Relaxed crystal structures

LaHfF7 (P21/m), relaxed in r2SCAN:
{"group": "P2_1/m", "cell": {"a": 4.841, "b": 7.247, "c": 6.687, "beta": 93.78}, "sites": [["La", "2e", 0.0401, 0.25, 0.3161], ["Hf", "2e", 0.4739, 0.25, 0.7867], ["F", "2e", 0.1534, 0.25, 0.9618], ["F", "2e", 0.5949, 0.25, 0.4918], ["F", "2e", 0.6561, 0.25, 0.075], ["F", "4f", 0.1851, 0.0731, 0.6311], ["F", "4f", 0.3068, 0.5167, 0.2137]]}

AcHfF7 (R3), relaxed in r2SCAN:
{"group": "R3", "cell": {"a": 7.053, "c": 8.159}, "sites": [["Ac", "3a", 0, 0, 0.55], ["Hf", "3a", 0, 0, 0.0096], ["F", "3a", 0, 0, 0.2562], ["F", "9b", 0.0659, 0.3032, 0.0644], ["F", "9b", 0.2347, 0.1926, 0.8286]]}

LuHfF7 (Imm2), relaxed in r2SCAN:
{"group": "Imm2", "cell": {"a": 5.471, "b": 6.368, "c": 7.852}, "sites": [["Lu", "2a", 0, 0, 0.534], ["Hf", "2a", 0, 0, -0.0165], ["F", "2a", 0, 0, 0.2513], ["F", "4c", 0.2146, 0, 0.7702], ["F", "8e", 0.2422, 0.241, 0.0186]]}

YHfF7 (P21/m), relaxed in r2SCAN:
{"group": "P2_1/m", "cell": {"a": 4.713, "b": 7.073, "c": 6.464, "beta": 93.77}, "sites": [["Y", "2e", 0.0426, 0.25, 0.3193], ["Hf", "2e", 0.4897, 0.25, 0.7852], ["F", "2e", 0.1617, 0.25, 0.9646], ["F", "2e", 0.6314, 0.25, 0.4875], ["F", "2e", 0.6792, 0.25, 0.0836], ["F", "4f", 0.1905, 0.0766, 0.6185], ["F", "4f", 0.2956, 0.5051, 0.2169]]}

YSiF7 (P21), relaxed in r2SCAN:
{"group": "P2_1", "cell": {"a": 5.73, "b": 5.166, "c": 7.67, "beta": 101.69}, "sites": [["Y", "2a", 0.1661, 0.25, 0.1878], ["Si", "2a", 0.3053, 0.2675, 0.7191], ["F", "2a", 0.3514, 0.285, 0.9438], ["F", "2a", 0.2649, 0.2554, 0.4958], ["F", "2a", 0.5199, 0.4913, 0.7201], ["F", "2a", 0.105, 0.513, 0.7016], ["F", "2a", 0.0841, 0.05, 0.7122], ["F", "2a", 0.5149, 0.031, 0.7372], ["F", "2a", 0.0968, 0.8834, 0.0366]]}

LuSiF7 (P21), relaxed in r2SCAN:
{"group": "P2_1", "cell": {"a": 5.635, "b": 5.149, "c": 7.593, "beta": 101.9}, "sites": [["Lu", "2a", 0.1644, 0.25, 0.1879], ["Si", "2a", 0.3068, 0.2678, 0.72], ["F", "2a", 0.3542, 0.2841, 0.9469], ["F", "2a", 0.266, 0.257, 0.4945], ["F", "2a", 0.5239, 0.4937, 0.7215], ["F", "2a", 0.1029, 0.5148, 0.7021], ["F", "2a", 0.0819, 0.0493, 0.7111], ["F", "2a", 0.5217, 0.0317, 0.7383], ["F", "2a", 0.0923, 0.8936, 0.0338]]}

AlThF7 (P21), relaxed in r2SCAN:
{"group": "P2_1", "cell": {"a": 5.875, "b": 5.469, "c": 7.98, "beta": 100.11}, "sites": [["Th", "2a", 0.177, 0.25, 0.1977], ["Al", "2a", 0.3006, 0.2606, 0.7222], ["F", "2a", 0.3483, 0.2768, 0.9525], ["F", "2a", 0.2583, 0.2514, 0.4942], ["F", "2a", 0.5388, 0.4683, 0.7211], ["F", "2a", 0.1123, 0.5256, 0.7128], ["F", "2a", 0.0555, 0.0605, 0.7173], ["F", "2a", 0.5052, 0.0096, 0.7372], ["F", "2a", 0.0905, 0.8884, 0.0305]]}
